Relaxed structures: R-3m Y2C(10-14) on Fm-3m CdO(100)

2 cells of Y2C(10-14) on 5 of CdO(100), with [20-2-1] along [01-3]; the film is strained by +3.0% and +0.7% in the plane and −1.4% along its normal. The learned potential PET-MAD placed the film on the substrate, for up to three pairs of terminations. DFT then relaxed up to 6 Å on each side of the interface, with the rest of the substrate held and the rest of the film rigid, and the same atoms of each slab alone.

The interface (10 C, 50 Cd, 50 O and 20 Y atoms), relaxed in r2SCAN+rVV10:
130
Lattice="3.3274 6.6548 0 -6.6548 3.3274 0 0 0 48" pbc="T T F"
Cd -1.663 1.662 7.135
O -3.328 3.326 7.128
O 0 3.326 7.128
Cd -4.99 4.989 7.135
Cd -1.663 4.989 7.135
Cd 1.665 4.989 7.135
O -3.328 6.654 7.128
O 0 6.654 7.128
O 3.327 6.654 7.128
Cd -1.663 8.317 7.135
O -1.668 1.662 9.472
Cd -3.33 3.325 9.459
Cd -0.003 3.325 9.459
O -4.995 4.989 9.472
O -1.668 4.989 9.472
O 1.66 4.989 9.472
Cd -3.33 6.653 9.459
Cd -0.003 6.653 9.459
Cd 3.325 6.653 9.459
O -1.668 8.317 9.472
O 0 0 11.8
Cd -1.664 1.664 11.8
O -3.327 3.327 11.8
O 0 3.327 11.8
Cd -4.991 4.991 11.8
Cd -1.664 4.991 11.8
Cd 1.664 4.991 11.8
O -3.327 6.655 11.8
O 0 6.655 11.8
Cd -1.664 8.319 11.8
Cd 0 0 14.152
O -1.664 1.664 14.152
Cd -3.327 3.327 14.152
Cd 0 3.327 14.152
O -4.991 4.991 14.152
O -1.664 4.991 14.152
O 1.664 4.991 14.152
Cd -3.327 6.655 14.152
Cd 0 6.655 14.152
O -1.664 8.319 14.152
O 0 0 16.505
Cd -1.664 1.664 16.505
O -3.327 3.327 16.505
O 0 3.327 16.505
Cd -4.991 4.991 16.505
Cd -1.664 4.991 16.505
Cd 1.664 4.991 16.505
O -3.327 6.655 16.505
O 0 6.655 16.505
Cd -1.664 8.319 16.505
Cd 0 0 18.858
O -1.664 1.664 18.858
Cd -3.327 3.327 18.858
Cd 0 3.327 18.858
O -4.991 4.991 18.858
O -1.664 4.991 18.858
O 1.664 4.991 18.858
Cd -3.327 6.655 18.858
Cd 0 6.655 18.858
O -1.664 8.319 18.858
O 0 0 21.211
Cd -1.664 1.664 21.211
O -3.327 3.327 21.211
O 0 3.327 21.211
Cd -4.991 4.991 21.211
Cd -1.664 4.991 21.211
Cd 1.664 4.991 21.211
O -3.327 6.655 21.211
O 0 6.655 21.211
Cd -1.664 8.319 21.211
Cd 0 0 23.564
O -1.664 1.664 23.564
Cd -3.327 3.327 23.564
Cd 0 3.327 23.564
O -4.991 4.991 23.564
O -1.664 4.991 23.564
O 1.664 4.991 23.564
Cd -3.327 6.655 23.564
Cd 0 6.655 23.564
O -1.664 8.319 23.564
Cd -1.696 1.667 25.887
O -0.033 3.299 25.899
Cd -4.971 4.989 25.873
Cd -1.673 4.981 25.878
Cd 1.657 5.013 25.853
O -3.297 6.641 25.941
Cd -1.66 8.353 25.882
O -6.63 3.367 25.996
O -0.045 6.691 25.985
O -3.331 3.338 26.128
Cd 0.031 3.334 28.122
O 1.621 5.001 28.152
Cd -3.319 6.745 28.173
Cd -0.006 6.632 28.253
Cd 3.26 6.657 28.252
O -1.652 1.637 28.448
Cd -3.356 3.327 28.414
O -1.556 4.933 28.443
O -4.953 5.176 28.407
O -1.751 8.308 28.461
Y -1.365 4.712 30.595
Y -4.805 5.348 30.553
Y -1.8 1.421 30.663
Y -1.955 8.571 30.657
C -3.397 3.344 30.827
C -0.119 2.924 31.572
Y -3.199 3.081 33.153
Y 1.924 5.043 33.26
C 1.064 7.373 33.303
C -2.32 8.958 33.297
Y 0.066 1.421 33.378
Y -1.381 6.757 33.416
Y 0.978 7.303 35.736
Y -2.349 8.966 35.736
C 1.89 4.957 35.818
C -1.437 6.621 35.818
Y -0.529 4.272 35.9
Y -3.856 5.936 35.9
Y 0.352 1.879 38.347
Y -2.975 3.543 38.347
Y 1.862 4.903 38.295
Y -1.466 6.567 38.295
C -0.561 4.22 38.357
C -3.889 5.884 38.357
C 0.271 1.721 40.723
C -3.057 3.385 40.723
Y -0.623 4.093 40.762
Y -3.951 5.756 40.762
Y -2.083 1.172 40.913
Y -5.411 2.835 40.913

The strained slab of R-3m Y2C(10-14) alone (10 C and 20 Y atoms), relaxed in r2SCAN+rVV10:
30
Lattice="3.3274 6.6548 0 -6.6548 3.3274 0 0 0 24" pbc="T T F"
Y -0.833 4.007 6.915
Y -4.16 5.671 6.915
C 0.133 1.778 7.109
C -3.195 3.441 7.109
Y 1.04 7.747 7.053
Y -2.287 9.411 7.053
Y 0.057 1.622 9.473
Y -3.271 3.285 9.473
Y 1.853 5.212 9.519
Y -1.475 6.876 9.519
C 0.957 7.583 9.454
C -2.37 9.247 9.454
Y 0.902 7.474 11.915
Y -2.426 9.138 11.915
C 1.814 5.129 11.997
C -1.514 6.793 11.997
Y -0.605 4.443 12.079
Y -3.933 6.107 12.079
Y 0.276 2.05 14.526
Y -3.052 3.714 14.526
C -0.638 4.391 14.536
Y 1.786 5.074 14.474
C -3.965 6.055 14.536
Y -1.542 6.738 14.474
C 0.194 1.892 16.902
C -3.133 3.556 16.902
Y -0.7 4.264 16.94
Y -4.027 5.928 16.94
Y -2.16 1.343 17.092
Y -5.487 3.007 17.092
